Relaxed structures: PtTe2 on MgAl2S4

In the stack, the two sheets are strained by up to about 3% to share a cell.

The stack (Al18Mg9Pt7S36Te14), relaxed in r2SCAN+rVV10:
84
Lattice="10.7598 0 0 -5.3799 9.3182 0 0 0 29.4303" pbc="T T F"
S 0 0 6.943
S 3.587 -0.001 6.939
S 7.173 0 6.939
S -1.793 3.107 6.94
S 1.793 3.107 6.939
S 5.38 3.106 6.942
S -3.586 6.212 6.939
S 0 6.212 6.946
S 3.586 6.212 6.939
Al 0 2.072 7.936
Al 3.586 2.07 7.94
Al 7.175 2.07 7.941
Al -1.794 5.177 7.946
Al 1.794 5.176 7.945
Al 5.38 5.178 7.94
Al -3.585 8.282 7.935
Al 0 8.283 7.946
Al 3.585 8.282 7.936
S 0 2.065 10.083
S 3.588 2.071 10.087
S 7.173 2.071 10.087
S -1.8 5.173 10.093
S 1.799 5.173 10.092
S 5.381 5.175 10.086
S -3.591 8.286 10.083
S 0 8.291 10.093
S 3.592 8.285 10.083
Mg 0 0 11.496
Mg 3.565 0 11.496
Mg -1.782 3.088 11.495
Mg 1.783 3.09 11.495
Mg 5.38 3.106 11.509
Mg -3.596 6.231 11.495
Mg 0 6.212 11.481
Mg 3.596 6.229 11.495
Mg 1.814 9.317 11.495
S 1.788 1.035 12.909
S 5.379 1.022 12.891
S 8.971 1.031 12.913
S -0.003 4.145 12.905
S 3.577 4.147 12.886
S 7.183 4.146 12.89
S -1.79 7.247 12.906
S 1.791 7.245 12.905
S 5.382 7.254 12.905
Al 5.376 1.025 15.037
Al 3.582 4.147 15.03
Al 7.179 4.138 15.035
Al 1.791 1.042 15.056
Al 8.966 1.03 15.061
Al -0.006 4.146 15.052
Al -1.79 7.248 15.053
Al 1.795 7.248 15.051
Al 5.391 7.251 15.052
S 1.793 3.12 16.04
S 5.375 3.103 16.008
S -3.58 6.201 16.043
S 3.599 6.214 16.035
S 0.006 0 16.061
S 3.58 0.004 16.051
S 8.963 3.101 16.053
S 0.003 6.215 16.058
S 1.787 9.316 16.055
Te 8.77 0.617 19.676
Te 1.844 1.933 19.681
Te 5.696 3.279 19.693
Te -1.229 4.606 19.673
Te 2.607 5.934 19.681
Te 6.448 7.281 19.678
Te -0.452 8.6 19.672
Pt 0.309 0.17 21.038
Pt 4.153 1.499 21.03
Pt 7.998 2.833 21.034
Pt 1.076 4.161 21.029
Pt 4.919 5.497 21.032
Pt -1.997 6.827 21.022
Pt 1.846 8.158 21.028
Te 6.46 1.056 22.383
Te -0.458 2.389 22.391
Te 3.382 3.718 22.381
Te 7.228 5.055 22.38
Te 0.307 6.382 22.376
Te 4.149 7.714 22.388
Te -2.763 9.041 22.383
